Relaxed point defects in TeSe3Mg4 (R-3m)

Each is one defect in a periodic cell, named by the atoms that it adds and removes. Nearby atoms may have rearranged, and its site needn't be the most stable one. Unless it was free, the lattice is the bulk crystal's, which may come from another functional.

One Se vacancy (Mg28Se20Te7, charge +2), loosely relaxed in r2SCAN+rVV10:
55
Lattice="-9.8559 3.4142 0 -1.9712 10.2425 0 -1.9712 -1.1381 -12.8833" pbc="T T T"
Te -3.951 2.385 -12.806
Te -9.926 5.627 -12.799
Te -11.749 9.049 -12.793
Mg -5.932 1.125 -11.11
Mg -11.878 4.516 -11.061
Mg -7.863 4.545 -11.113
Mg -3.946 4.618 -11.055
Mg -9.798 7.936 -11.054
Mg -5.912 7.965 -11.118
Mg -11.825 11.402 -11.114
Se -5.919 3.438 -9.598
Se -7.858 6.839 -9.557
Se -3.936 6.844 -9.553
Se -9.858 10.239 -9.552
Se -5.929 10.228 -9.551
Se -9.872 3.404 -9.549
Se -11.818 6.8 -9.518
Mg -7.908 2.296 -8.061
Mg -3.95 2.252 -8.058
Mg -9.865 5.699 -8.015
Mg -5.876 5.699 -8.043
Mg -11.805 9.091 -8.02
Mg -7.901 9.093 -8.009
Mg -3.938 9.104 -7.985
Se -5.988 1.178 -6.496
Se -3.927 4.468 -6.49
Se -7.824 4.608 -6.496
Se -9.846 7.968 -6.437
Se -11.877 11.398 -6.366
Se -1.959 1.055 -6.347
Se -5.85 8.001 -6.348
Mg -9.644 3.531 -5.049
Mg -3.933 6.582 -5.047
Mg -6.12 10.366 -5.048
Mg -5.912 3.414 -4.908
Mg -1.947 3.395 -4.905
Mg -7.877 6.85 -4.908
Mg -9.881 10.233 -4.911
Se -3.917 2.232 -3.342
Se -9.873 5.664 -3.318
Se -5.882 5.716 -3.348
Se -1.984 5.725 -3.323
Se -7.826 9.106 -3.329
Se -9.913 12.515 -3.34
Mg -7.869 4.541 -1.768
Mg -3.955 4.549 -1.774
Mg -9.845 7.964 -1.763
Mg -7.877 11.39 -1.766
Mg -1.963 1.406 -1.623
Mg -6.144 7.837 -1.625
Mg -11.587 11.238 -1.62
Te -3.943 6.878 -0.118
Te -5.865 10.229 -0.1
Te -2.007 10.218 -0.103
Te -5.908 3.414 -0.011

One Te vacancy (Mg28Se21Te6, charge -2), loosely relaxed in r2SCAN+rVV10:
55
Lattice="-9.8559 3.4142 0 -1.9712 10.2425 0 -1.9712 -1.1381 -12.8833" pbc="T T T"
Te -3.92 2.154 -12.875
Te -5.795 5.74 -12.865
Mg -11.815 4.01 -11.321
Mg -5.448 8.223 -11.298
Mg -12.204 11.609 -11.241
Mg -5.975 1.117 -11.08
Mg -3.868 4.498 -11.079
Mg -7.873 4.628 -11.092
Mg -9.85 7.974 -11.076
Se -5.915 3.414 -9.568
Se -11.819 6.842 -9.551
Se -7.906 6.831 -9.565
Se -9.876 10.257 -9.567
Se -9.796 3.454 -9.464
Se -3.943 6.767 -9.471
Se -5.97 10.262 -9.471
Mg -7.878 2.26 -7.996
Mg -3.921 2.278 -8.015
Mg -9.831 5.718 -8.014
Mg -5.938 5.706 -8.016
Mg -11.819 9.085 -8.021
Mg -7.913 9.114 -8.036
Mg -3.949 9.1 -7.984
Se -9.842 7.996 -6.464
Se -5.912 1.139 -6.448
Se -1.967 1.139 -6.449
Se -3.951 4.526 -6.429
Se -7.86 4.569 -6.437
Se -5.93 7.952 -6.449
Se -11.826 11.382 -6.442
Mg -9.847 3.419 -4.905
Mg -5.878 3.406 -4.856
Mg -1.979 3.434 -4.868
Mg -7.856 6.817 -4.873
Mg -3.962 6.804 -4.873
Mg -9.87 10.24 -4.878
Mg -5.914 10.264 -4.891
Se -7.823 2.255 -3.423
Se -9.854 5.754 -3.42
Se -3.997 9.068 -3.422
Se -3.928 2.269 -3.33
Se -5.895 5.689 -3.32
Se -1.973 5.677 -3.341
Se -7.877 9.106 -3.323
Mg -3.94 4.544 -1.816
Mg -5.918 7.895 -1.799
Mg -9.924 8.023 -1.813
Mg -7.813 11.403 -1.812
Mg -1.546 0.894 -1.611
Mg -8.307 4.313 -1.621
Mg -1.961 8.512 -1.567
Te -6.022 3.457 -0.003
Te -7.997 6.785 -0.024
Te -5.8 10.197 -0.004
Te -9.867 10.368 -0.019

One Te vacancy (Mg28Se21Te6, charge +1, atomic moments summing to 0.2 μB), relaxed in r2SCAN+rVV10:
55
Lattice="-9.8559 3.4142 0 -1.9712 10.2425 0 -1.9712 -1.1381 -12.8833" pbc="T T T"
Te -5.852 5.726 -12.882
Te -7.791 9.094 -12.877
Te -11.836 9.197 -12.881
Mg -5.934 1.144 -11.097
Mg -11.828 4.549 -11.064
Mg -3.915 4.523 -11.103
Mg -7.87 4.571 -11.107
Mg -9.841 7.975 -11.11
Mg -11.817 11.385 -11.052
Mg -5.912 7.956 -11.049
Se -9.873 3.406 -9.594
Se -5.912 3.41 -9.571
Se -11.82 6.835 -9.565
Se -7.889 6.819 -9.557
Se -3.938 6.859 -9.586
Se -9.846 10.24 -9.555
Se -5.888 10.233 -9.572
Mg -7.872 2.276 -7.995
Mg -3.94 2.282 -7.997
Mg -9.858 5.694 -7.986
Mg -5.914 5.69 -8
Mg -11.816 9.106 -7.986
Mg -7.879 9.098 -7.989
Mg -3.938 9.105 -7.99
Se -7.882 4.549 -6.453
Se -3.942 4.562 -6.463
Se -5.909 1.139 -6.445
Se -1.97 1.14 -6.445
Se -9.848 7.958 -6.427
Se -5.908 7.973 -6.437
Se -11.819 11.38 -6.444
Mg -9.851 3.416 -4.899
Mg -5.91 3.423 -4.9
Mg -1.975 3.414 -4.904
Mg -7.875 6.832 -4.89
Mg -3.932 6.826 -4.904
Mg -9.849 10.239 -4.892
Mg -5.919 10.245 -4.894
Se -7.901 2.288 -3.318
Se -3.944 2.28 -3.335
Se -9.852 5.663 -3.304
Se -5.9 5.702 -3.333
Se -1.969 5.686 -3.326
Se -7.878 9.112 -3.319
Se -3.917 9.114 -3.296
Mg -1.973 1.136 -1.838
Mg -3.949 4.545 -1.78
Mg -7.878 4.565 -1.841
Mg -9.874 7.999 -1.788
Mg -5.921 7.95 -1.784
Mg -1.961 7.972 -1.826
Mg -7.855 11.377 -1.793
Te -1.949 3.326 -0.011
Te -5.999 3.424 -0.013
Te -7.941 6.796 -0.01

One Te vacancy (Mg28Se21Te6, charge -1, atomic moments summing to 0.3 μB), loosely relaxed in r2SCAN+rVV10:
55
Lattice="-9.8559 3.4142 0 -1.9712 10.2425 0 -1.9712 -1.1381 -12.8833" pbc="T T T"
Te -3.927 2.172 -12.88
Te -5.813 5.716 -12.869
Te -7.795 9.073 -12.876
Mg -11.823 4.096 -11.325
Mg -5.541 8.164 -11.292
Mg -12.099 11.548 -11.228
Mg -5.962 1.127 -11.078
Mg -3.877 4.503 -11.082
Mg -7.871 4.618 -11.094
Mg -9.847 7.972 -11.061
Se -5.913 3.414 -9.573
Se -11.824 6.844 -9.558
Se -7.887 6.83 -9.563
Se -9.866 10.254 -9.563
Se -9.833 3.431 -9.531
Se -3.942 6.81 -9.53
Se -5.932 10.25 -9.522
Mg -7.877 2.261 -8.001
Mg -3.922 2.282 -8.015
Mg -9.841 5.718 -8.023
Mg -5.929 5.706 -8.013
Mg -11.819 9.086 -8.018
Mg -7.898 9.107 -8.025
Mg -3.949 9.103 -7.987
Se -7.876 4.556 -6.45
Se -5.911 1.138 -6.448
Se -1.966 1.139 -6.447
Se -3.951 4.547 -6.447
Se -9.842 7.976 -6.444
Se -5.915 7.965 -6.437
Se -11.827 11.383 -6.445
Mg -9.847 3.418 -4.903
Mg -5.892 3.411 -4.868
Mg -1.978 3.434 -4.871
Mg -7.867 6.817 -4.877
Mg -3.951 6.805 -4.865
Mg -9.87 10.238 -4.878
Mg -5.914 10.263 -4.885
Se -7.861 2.267 -3.372
Se -9.854 5.711 -3.362
Se -3.961 9.091 -3.356
Se -3.935 2.273 -3.334
Se -5.913 5.689 -3.322
Se -1.97 5.677 -3.334
Se -7.88 9.107 -3.317
Mg -3.942 4.545 -1.829
Mg -5.921 7.907 -1.796
Mg -9.916 8.017 -1.81
Mg -7.826 11.394 -1.813
Mg -1.641 0.946 -1.616
Mg -8.206 4.378 -1.637
Mg -1.959 8.429 -1.562
Te -6.001 3.445 -0.013
Te -7.982 6.803 -0.022
Te -9.863 10.347 -0.011

One interstitial Se atom (Mg28Se22Te7, charge -2), relaxed in r2SCAN+rVV10:
57
Lattice="-9.8559 3.4142 0 -1.9712 10.2425 0 -1.9712 -1.1381 -12.8833" pbc="T T T"
Te -9.863 5.675 -12.881
Te -7.903 9.119 -12.879
Mg -5.935 7.958 -11.198
Mg -11.745 11.237 -11.183
Mg -6.036 1.179 -11.054
Mg -3.922 4.354 -11.061
Mg -7.796 4.674 -11.055
Mg -9.865 7.959 -11.086
Mg -11.768 4.554 -11.032
Se -3.866 8.998 -10.318
Se -7.803 7.023 -9.583
Se -9.996 10.224 -9.55
Se -5.964 3.394 -9.549
Se -11.708 6.721 -9.539
Se -4.333 0.349 -9.383
Se -3.968 6.159 -9.35
Se -9.395 3.784 -9.336
Mg -7.842 2.271 -8.011
Mg -3.969 2.42 -8.002
Mg -6.033 5.629 -8.028
Mg -11.828 9.017 -7.975
Mg -7.92 9.203 -8.028
Mg -9.757 5.8 -7.94
Mg -3.955 9.172 -7.844
Se -9.84 8.031 -6.455
Se -5.933 7.958 -6.483
Se -11.841 11.394 -6.453
Se -1.963 1.157 -6.412
Se -7.946 11.4 -6.359
Se -3.919 4.464 -6.282
Se -7.809 4.625 -6.303
Mg -3.972 6.83 -4.956
Mg -9.859 3.418 -4.888
Mg -5.913 3.406 -4.857
Mg -1.964 3.408 -4.889
Mg -7.848 6.877 -4.879
Mg -5.947 10.229 -4.944
Mg -9.85 10.271 -4.887
Se -9.854 5.796 -3.452
Se -4.04 9.055 -3.464
Se -7.837 2.25 -3.405
Se -3.969 2.265 -3.295
Se -5.874 5.704 -3.286
Se -1.973 5.688 -3.343
Se -7.883 9.105 -3.315
Mg -2.069 1.142 -1.918
Mg -7.858 4.598 -1.88
Mg -1.971 7.913 -1.903
Mg -9.859 7.925 -1.781
Mg -5.892 7.975 -1.752
Mg -7.917 11.386 -1.755
Mg -3.926 4.539 -1.748
Te -9.919 3.427 -0.596
Te -1.961 3.343 -0.001
Te -5.956 3.442 0
Te -3.904 6.819 -0.011
Te -9.887 10.204 -0.026

One interstitial Se atom (Mg28Se22Te7, charge -1, atomic moments summing to 0.6 μB), loosely relaxed in r2SCAN+rVV10:
57
Lattice="-9.8559 3.4142 0 -1.9712 10.2425 0 -1.9712 -1.1381 -12.8833" pbc="T T T"
Te -5.876 5.754 -12.86
Te -11.865 9.163 -12.862
Mg -6.066 8.138 -11.27
Mg -3.93 4.353 -11.199
Mg -11.63 11.498 -11.217
Mg -5.988 1.198 -11.113
Mg -7.832 4.69 -11.093
Mg -9.916 7.96 -11.09
Mg -11.786 4.325 -11.003
Se -3.938 8.199 -10.03
Se -6.076 3.324 -9.569
Se -11.702 6.64 -9.592
Se -7.82 6.977 -9.583
Se -9.934 10.222 -9.577
Se -4.138 0.303 -9.524
Se -9.62 3.653 -9.528
Se -3.947 5.774 -9.184
Mg -3.987 2.478 -8.066
Mg -7.917 2.245 -8.033
Mg -6.11 5.662 -7.97
Mg -9.789 5.753 -8.013
Mg -7.845 9.205 -8.049
Mg -11.683 8.995 -7.927
Mg -3.943 9.304 -7.834
Se -5.906 7.982 -6.475
Se -11.837 11.398 -6.47
Se -5.941 1.153 -6.424
Se -1.96 1.182 -6.399
Se -7.873 4.586 -6.392
Se -9.799 8.007 -6.449
Se -3.91 4.432 -6.219
Mg -9.874 3.438 -4.889
Mg -5.907 3.398 -4.862
Mg -3.946 6.829 -4.95
Mg -7.851 6.877 -4.889
Mg -9.839 10.295 -4.908
Mg -5.943 10.27 -4.905
Mg -1.948 3.439 -4.841
Se -7.884 2.307 -3.369
Se -9.841 5.787 -3.401
Se -3.974 9.099 -3.384
Se -3.959 2.266 -3.292
Se -5.896 5.734 -3.327
Se -1.943 5.752 -3.324
Se -7.889 9.135 -3.33
Mg -2.017 1.157 -1.885
Mg -7.883 4.655 -1.862
Mg -3.884 4.617 -1.794
Mg -9.843 8.012 -1.763
Mg -5.917 7.97 -1.756
Mg -1.975 8.009 -1.794
Mg -7.946 11.426 -1.798
Te -9.876 3.553 -0.328
Te -1.96 3.412 -0.056
Te -5.905 3.51 -0.079
Te -7.903 6.871 -0.008
Te -5.99 10.299 -0.041

One interstitial Te atom (Mg28Se21Te8, charge -2), relaxed in r2SCAN+rVV10:
57
Lattice="-9.8559 3.4142 0 -1.9712 10.2425 0 -1.9712 -1.1381 -12.8833" pbc="T T T"
Mg -7.909 4.428 -11.299
Mg -10.033 8.029 -11.342
Mg -5.805 8.072 -11.285
Mg -5.914 1.08 -11.181
Mg -11.81 4.587 -11.168
Mg -3.999 4.563 -11.174
Mg -11.835 11.396 -11.138
Te -7.953 6.882 -10.085
Se -3.93 0.019 -9.668
Se -9.863 3.449 -9.663
Se -5.932 3.35 -9.695
Se -4.004 6.821 -9.652
Se -11.904 6.85 -9.68
Se -9.886 10.237 -9.714
Mg -7.859 2.017 -8.106
Mg -3.949 2.251 -8.084
Mg -5.918 5.454 -8.078
Mg -9.923 5.829 -8.086
Mg -12.006 9.17 -8.087
Mg -3.831 9.247 -8.076
Mg -7.727 8.981 -7.859
Se -7.813 6.621 -6.966
Se -1.881 1.336 -6.555
Se -4.08 4.503 -6.528
Se -10.294 8.336 -6.473
Se -7.732 11.23 -6.537
Se -11.9 11.361 -6.537
Se -7.848 3.743 -6.374
Se -5.425 8.364 -6.371
Mg -5.881 3.278 -4.953
Mg -9.946 3.362 -5.044
Mg -1.987 3.524 -5.026
Mg -3.91 6.807 -5.038
Mg -9.883 10.398 -5.048
Mg -5.795 10.356 -4.935
Mg -7.855 6.882 -4.563
Se -3.91 2.329 -3.425
Se -9.879 5.67 -3.446
Se -5.869 5.679 -3.406
Se -2.021 5.717 -3.363
Se -7.878 9.155 -3.387
Se -3.867 9.179 -3.313
Se -9.831 12.422 -3.273
Mg -1.936 1.173 -1.861
Mg -7.879 4.535 -1.937
Mg -3.915 4.582 -1.858
Mg -9.901 7.989 -1.91
Mg -5.889 7.985 -1.858
Mg -1.997 7.977 -1.87
Mg -7.887 11.366 -1.865
Te -7.94 6.81 -0.229
Te -5.911 10.304 -0.196
Te -5.917 3.393 -0.128
Te -1.972 3.424 -0.083
Te -9.793 3.452 -0.073
Te -3.929 6.832 -0.135
Te -9.931 10.27 -0.09

One interstitial Mg atom (Mg29Se21Te7, charge +2), relaxed in r2SCAN+rVV10:
57
Lattice="-9.8559 3.4142 0 -1.9712 10.2425 0 -1.9712 -1.1381 -12.8833" pbc="T T T"
Mg -7.871 6.83 -11.976
Mg -3.926 4.508 -11.052
Mg -11.876 4.56 -11.05
Mg -11.83 11.381 -11.124
Mg -5.888 1.177 -11.047
Mg -7.905 4.149 -10.971
Mg -10.198 8.18 -10.986
Mg -5.55 8.162 -10.97
Se -3.941 0.029 -9.505
Se -9.912 3.387 -9.525
Se -5.896 3.395 -9.508
Se -11.857 6.823 -9.513
Se -7.887 6.829 -9.519
Se -3.898 6.797 -9.524
Se -9.861 10.298 -9.527
Mg -9.887 5.667 -7.971
Mg -5.876 5.68 -7.964
Mg -7.894 9.138 -7.965
Mg -7.905 2.281 -7.928
Mg -3.941 2.279 -7.916
Mg -11.812 9.118 -7.926
Mg -3.943 9.086 -7.919
Se -7.884 4.563 -6.465
Se -9.85 7.964 -6.461
Se -1.969 1.139 -6.432
Se -3.938 4.55 -6.432
Se -5.922 7.959 -6.45
Se -11.829 11.385 -6.421
Se -7.89 11.378 -6.435
Mg -9.842 3.442 -4.911
Mg -5.904 3.405 -4.917
Mg -1.963 3.414 -4.891
Mg -7.897 6.818 -4.925
Mg -3.935 6.824 -4.908
Mg -9.872 10.231 -4.911
Mg -5.921 10.25 -4.916
Se -7.881 2.282 -3.369
Se -5.902 5.675 -3.355
Se -7.9 9.098 -3.357
Se -3.938 9.12 -3.354
Se -3.942 2.255 -3.346
Se -9.834 5.7 -3.344
Se -1.981 5.697 -3.345
Mg -5.917 7.965 -2.06
Mg -7.838 4.522 -1.862
Mg -1.965 8.023 -1.872
Mg -7.932 11.361 -1.871
Mg -1.925 1.174 -1.847
Mg -3.934 4.486 -1.848
Mg -9.911 7.989 -1.842
Te -9.82 3.453 -0.054
Te -9.908 10.263 -0.06
Te -5.904 3.364 -0.048
Te -1.973 3.412 0
Te -7.994 6.77 -0.02
Te -3.824 6.759 -0.035
Te -5.915 10.373 -0.026

One interstitial Mg atom (Mg29Se21Te7, charge +1, atomic moments summing to 0.3 μB), loosely relaxed in r2SCAN+rVV10:
57
Lattice="-9.8559 3.4142 0 -1.9712 10.2425 0 -1.9712 -1.1381 -12.8833" pbc="T T T"
Te -7.881 9.122 -12.777
Mg -7.884 6.569 -11.9
Mg -3.929 4.514 -11.084
Mg -11.844 4.578 -11.076
Mg -11.862 11.383 -11.116
Mg -5.884 1.161 -11.041
Mg -7.884 3.987 -10.981
Mg -10.11 8.224 -10.981
Mg -5.645 8.166 -10.964
Se -3.905 0.079 -9.492
Se -9.925 3.393 -9.51
Se -5.845 3.406 -9.484
Se -3.921 6.806 -9.526
Se -11.814 6.868 -9.533
Se -9.891 10.359 -9.507
Se -7.869 7.035 -9.431
Mg -9.852 5.704 -7.997
Mg -5.901 5.715 -7.979
Mg -7.911 2.305 -7.925
Mg -3.913 2.293 -7.931
Mg -11.817 9.126 -7.934
Mg -3.952 9.088 -7.932
Mg -7.883 9.197 -7.948
Se -1.959 1.156 -6.453
Se -7.879 4.578 -6.473
Se -5.921 1.162 -6.434
Se -3.939 4.557 -6.436
Se -9.857 7.966 -6.436
Se -5.912 7.963 -6.422
Se -11.831 11.393 -6.411
Mg -9.855 3.441 -4.912
Mg -5.903 3.412 -4.913
Mg -1.963 3.405 -4.897
Mg -7.901 6.818 -4.918
Mg -3.947 6.829 -4.909
Mg -9.864 10.233 -4.906
Mg -5.908 10.255 -4.918
Se -7.873 2.275 -3.385
Se -9.857 5.665 -3.366
Se -5.916 5.652 -3.381
Se -1.992 5.686 -3.375
Se -7.879 9.107 -3.367
Se -3.96 9.129 -3.354
Se -3.941 2.236 -3.338
Mg -5.924 7.92 -2.01
Mg -7.86 4.521 -1.855
Mg -9.946 8.001 -1.868
Mg -1.939 8.045 -1.886
Mg -7.899 11.313 -1.857
Mg -1.948 1.145 -1.816
Mg -3.939 4.494 -1.836
Te -8.089 6.806 -0.156
Te -5.918 3.294 -0.107
Te -3.756 6.798 -0.142
Te -1.994 3.37 -0.003
Te -9.832 3.459 -0.036
Te -9.884 10.273 -0.037

Se in place of one Mg atom (Mg27Se22Te7, charge +2), loosely relaxed in r2SCAN+rVV10:
56
Lattice="-9.8559 3.4142 0 -1.9712 10.2425 0 -1.9712 -1.1381 -12.8833" pbc="T T T"
Te -9.871 5.575 -12.872
Te -11.814 2.356 -12.774
Te -5.863 5.668 -12.772
Te -7.916 9.081 -12.764
Se -5.937 7.957 -11.523
Mg -5.902 1.187 -10.973
Mg -7.924 4.508 -10.97
Mg -3.872 4.553 -10.963
Mg -11.788 11.349 -10.99
Mg -11.855 4.605 -10.949
Mg -9.891 7.916 -10.947
Se -3.947 0.077 -9.51
Se -9.858 3.384 -9.515
Se -5.929 3.419 -9.516
Se -11.832 6.826 -9.499
Se -7.954 6.773 -9.503
Se -3.875 6.786 -9.515
Se -9.844 10.249 -9.513
Mg -5.907 5.712 -8
Mg -7.859 9.084 -8.006
Mg -3.966 9.078 -8.015
Mg -7.886 2.273 -7.946
Mg -3.973 2.278 -7.933
Mg -9.852 5.647 -7.947
Mg -11.819 9.125 -7.948
Se -1.977 1.114 -6.426
Se -3.937 4.548 -6.422
Se -7.877 4.559 -6.417
Se -9.855 7.965 -6.435
Se -5.902 7.963 -6.432
Se -11.846 11.39 -6.415
Se -7.901 11.358 -6.419
Mg -5.91 3.405 -4.978
Mg -9.894 3.43 -4.917
Mg -1.954 3.402 -4.941
Mg -7.893 6.84 -4.942
Mg -3.912 6.844 -4.911
Mg -9.879 10.218 -4.939
Mg -5.911 10.194 -4.919
Se -3.952 2.195 -3.366
Se -7.933 2.309 -3.367
Se -5.86 5.702 -3.354
Se -9.848 5.691 -3.32
Se -1.97 5.68 -3.322
Se -7.887 9.094 -3.311
Se -3.942 9.094 -3.21
Mg -3.955 4.407 -1.993
Mg -7.776 4.595 -1.97
Mg -8.009 11.431 -1.99
Mg -5.98 7.926 -1.853
Mg -1.963 1.209 -1.844
Mg -1.906 7.927 -1.847
Mg -9.859 7.959 -1.795
Te -5.905 3.377 -0.062
Te -2.045 3.509 -0.023
Te -9.758 10.252 -0.014

Se in place of one Mg atom (Mg27Se22Te7, charge -2), relaxed in r2SCAN+rVV10:
56
Lattice="-9.8559 3.4142 0 -1.9712 10.2425 0 -1.9712 -1.1381 -12.8833" pbc="T T T"
Te -11.806 2.295 -12.838
Mg -9.889 7.937 -11.169
Mg -5.883 1.117 -11.137
Mg -7.94 4.52 -11.121
Mg -3.935 4.554 -11.109
Mg -11.819 4.512 -11.006
Mg -5.888 7.982 -11.009
Mg -11.913 11.437 -11.017
Se -7.999 6.79 -9.749
Se -5.929 3.348 -9.584
Se -9.814 3.447 -9.591
Se -3.968 6.704 -9.622
Se -11.838 6.828 -9.595
Se -9.928 10.257 -9.636
Se -6.016 10.273 -9.616
Mg -5.896 5.522 -8.154
Mg -8.033 9.274 -8.147
Mg -3.826 2.205 -8.002
Mg -7.935 2.285 -8.03
Mg -9.828 5.689 -8.036
Mg -11.899 9.186 -7.977
Se -6.732 7.536 -6.812
Se -5.749 1.147 -6.453
Se -3.988 4.601 -6.458
Se -9.93 8.033 -6.497
Se -4.705 8.565 -6.484
Se -1.831 1.438 -6.371
Se -7.908 4.435 -6.446
Se -11.497 11.306 -6.35
Mg -9.857 3.374 -4.986
Mg -5.896 3.423 -4.934
Mg -1.949 3.538 -4.924
Mg -3.736 6.825 -4.878
Mg -9.667 10.234 -4.923
Mg -5.697 10.385 -4.932
Mg -7.993 6.738 -4.761
Se -5.84 5.741 -3.396
Se -7.773 9.113 -3.395
Se -7.798 2.299 -3.303
Se -3.898 2.321 -3.318
Se -9.823 5.68 -3.284
Se -1.911 5.694 -3.294
Se -3.797 9.179 -3.209
Mg -7.845 4.539 -1.792
Mg -3.917 4.569 -1.768
Mg -9.803 7.981 -1.797
Mg -5.856 7.969 -1.811
Mg -7.831 11.389 -1.809
Mg -1.945 1.159 -1.744
Mg -1.921 8.007 -1.747
Te -7.887 6.82 -0.091
Te -5.896 3.405 -0.018
Te -1.929 3.428 -0.013
Te -3.934 6.835 -0.021
Te -5.894 10.23 -0.037
Te -9.825 10.264 -0.041

Se in place of one Mg atom (Mg27Se22Te7, charge -4), loosely relaxed in r2SCAN+rVV10:
56
Lattice="-9.8559 3.4142 0 -1.9712 10.2425 0 -1.9712 -1.1381 -12.8833" pbc="T T T"
Te -9.861 5.685 -12.86
Te -11.815 9.143 -12.853
Te -7.88 2.261 -12.831
Te -3.944 2.268 -12.842
Mg -5.951 1.145 -11.116
Mg -3.942 4.512 -11.126
Mg -7.848 4.581 -11.122
Mg -9.87 7.965 -11.131
Mg -11.83 4.5 -11.004
Mg -5.863 8.01 -10.988
Mg -11.902 11.406 -10.995
Se -4.123 0.097 -9.662
Se -9.698 3.52 -9.678
Se -3.969 6.632 -9.665
Se -11.817 6.834 -9.578
Se -7.909 6.856 -9.602
Se -9.878 10.214 -9.578
Se -5.927 3.418 -9.506
Mg -7.956 2.2 -8.004
Mg -3.884 2.306 -7.997
Mg -9.888 5.662 -7.964
Mg -5.981 5.72 -8.018
Mg -11.835 9.104 -7.967
Mg -7.873 9.101 -7.972
Se -3.935 9.15 -7.317
Se -9.844 7.958 -6.491
Se -5.726 1.141 -6.424
Se -8 4.359 -6.424
Se -4.058 4.723 -6.435
Se -6.482 7.614 -6.277
Se -1.987 1.83 -6.229
Se -11.268 11.02 -6.215
Mg -10.234 3.184 -5.576
Mg -3.977 7.278 -5.632
Mg -5.54 10.057 -5.588
Mg -5.911 3.408 -4.845
Mg -2.05 3.783 -4.766
Mg -8.129 6.592 -4.767
Mg -9.528 10.123 -4.75
Se -3.931 9.104 -3.457
Se -7.778 2.245 -3.243
Se -3.958 2.368 -3.246
Se -5.967 5.61 -3.25
Se -9.883 5.706 -3.18
Se -1.9 5.709 -3.162
Se -7.863 9.039 -3.208
Mg -2.025 1.129 -1.89
Mg -5.883 7.904 -1.879
Mg -1.942 8.021 -1.88
Mg -7.873 4.525 -1.792
Mg -3.955 4.556 -1.778
Mg -7.847 11.383 -1.791
Mg -9.841 7.969 -1.733
Te -3.942 6.848 -0.041
Te -5.887 10.203 -0.045
Te -1.992 10.238 -0.015

Se in place of one Mg atom (Mg27Se22Te7, charge +1, atomic moments summing to 0.6 μB), loosely relaxed in r2SCAN+rVV10:
56
Lattice="-9.8559 3.4142 0 -1.9712 10.2425 0 -1.9712 -1.1381 -12.8833" pbc="T T T"
Te -9.782 5.672 -12.856
Te -5.86 5.672 -12.763
Te -7.861 9.128 -12.761
Se -6.019 7.901 -11.515
Mg -11.84 11.37 -11.054
Mg -5.873 1.194 -10.973
Mg -7.926 4.518 -10.96
Mg -11.84 4.557 -11.03
Mg -3.865 4.562 -10.97
Mg -9.868 7.922 -10.952
Se -3.938 0.08 -9.512
Se -9.875 3.361 -9.538
Se -5.933 3.42 -9.508
Se -11.847 6.804 -9.521
Se -3.873 6.777 -9.509
Se -9.851 10.253 -9.529
Se -8.057 6.714 -9.392
Mg -7.896 2.261 -7.959
Mg -3.964 2.265 -7.952
Mg -5.927 5.719 -8.014
Mg -11.825 9.116 -7.973
Mg -7.873 9.069 -8.033
Mg -3.975 9.069 -8.032
Mg -9.901 5.629 -7.928
Se -1.978 1.11 -6.414
Se -7.881 4.534 -6.404
Se -3.946 4.54 -6.416
Se -9.878 7.988 -6.416
Se -5.913 7.954 -6.43
Se -7.895 11.347 -6.429
Se -11.853 11.392 -6.418
Mg -5.916 3.39 -4.961
Mg -9.882 3.427 -4.9
Mg -1.959 3.42 -4.919
Mg -7.909 6.83 -4.941
Mg -3.921 6.835 -4.901
Mg -9.887 10.232 -4.928
Mg -5.916 10.192 -4.915
Se -3.944 2.191 -3.351
Se -7.914 2.293 -3.381
Se -9.856 5.722 -3.344
Se -5.879 5.687 -3.336
Se -1.987 5.702 -3.301
Se -7.887 9.101 -3.317
Se -3.955 9.085 -3.243
Mg -3.952 4.408 -1.966
Mg -8.015 11.428 -1.959
Mg -7.803 4.595 -1.891
Mg -5.963 7.944 -1.866
Mg -1.926 1.196 -1.814
Mg -9.838 7.961 -1.784
Mg -1.907 7.978 -1.8
Te -9.731 3.54 -0.088
Te -5.845 3.357 -0.037
Te -1.992 3.521 -0.021
Te -9.763 10.259 -0.009

Se in place of one Mg atom (Mg27Se22Te7, charge -3, atomic moments summing to 0.6 μB), loosely relaxed in r2SCAN+rVV10:
56
Lattice="-9.8559 3.4142 0 -1.9712 10.2425 0 -1.9712 -1.1381 -12.8833" pbc="T T T"
Te -11.798 2.275 -12.876
Te -3.936 2.288 -12.879
Mg -5.94 1.119 -11.149
Mg -7.917 4.532 -11.102
Mg -3.926 4.56 -11.11
Mg -9.854 7.956 -11.144
Mg -11.821 4.503 -11.013
Mg -5.853 7.996 -11.016
Mg -11.866 11.399 -10.997
Se -4.098 0.076 -9.686
Se -7.924 6.824 -9.669
Se -5.925 3.382 -9.561
Se -9.792 3.459 -9.588
Se -3.947 6.707 -9.609
Se -11.819 6.849 -9.618
Se -9.857 10.211 -9.598
Mg -5.908 5.557 -8.122
Mg -7.95 2.19 -8.002
Mg -3.864 2.246 -8.017
Mg -9.766 5.728 -8.012
Mg -11.841 9.086 -7.999
Mg -7.787 9.112 -7.973
Se -4.463 9.286 -6.848
Se -5.791 1.184 -6.472
Se -6.438 7.39 -6.506
Se -9.798 8.029 -6.495
Se -1.853 1.788 -6.372
Se -8.024 4.332 -6.419
Se -3.999 4.63 -6.441
Se -11.478 11.088 -6.325
Mg -10.219 3.193 -5.391
Mg -4.072 7.129 -5.321
Mg -5.773 10.404 -4.984
Mg -5.931 3.431 -4.916
Mg -9.645 10.195 -4.858
Mg -1.97 3.725 -4.834
Mg -8.084 6.64 -4.821
Se -7.774 9.091 -3.376
Se -7.785 2.253 -3.29
Se -3.911 2.3 -3.314
Se -5.876 5.655 -3.317
Se -3.861 9.101 -3.312
Se -9.852 5.71 -3.241
Se -1.899 5.709 -3.229
Mg -1.95 1.146 -1.801
Mg -7.855 4.53 -1.834
Mg -3.918 4.575 -1.782
Mg -5.87 7.918 -1.839
Mg -9.838 7.966 -1.78
Mg -1.922 8 -1.815
Mg -7.853 11.384 -1.815
Te -5.897 10.217 -0.066
Te -5.897 3.408 -0.001
Te -7.881 6.818 -0.042
Te -3.936 6.825 -0.005
Te -9.822 10.261 -0.02
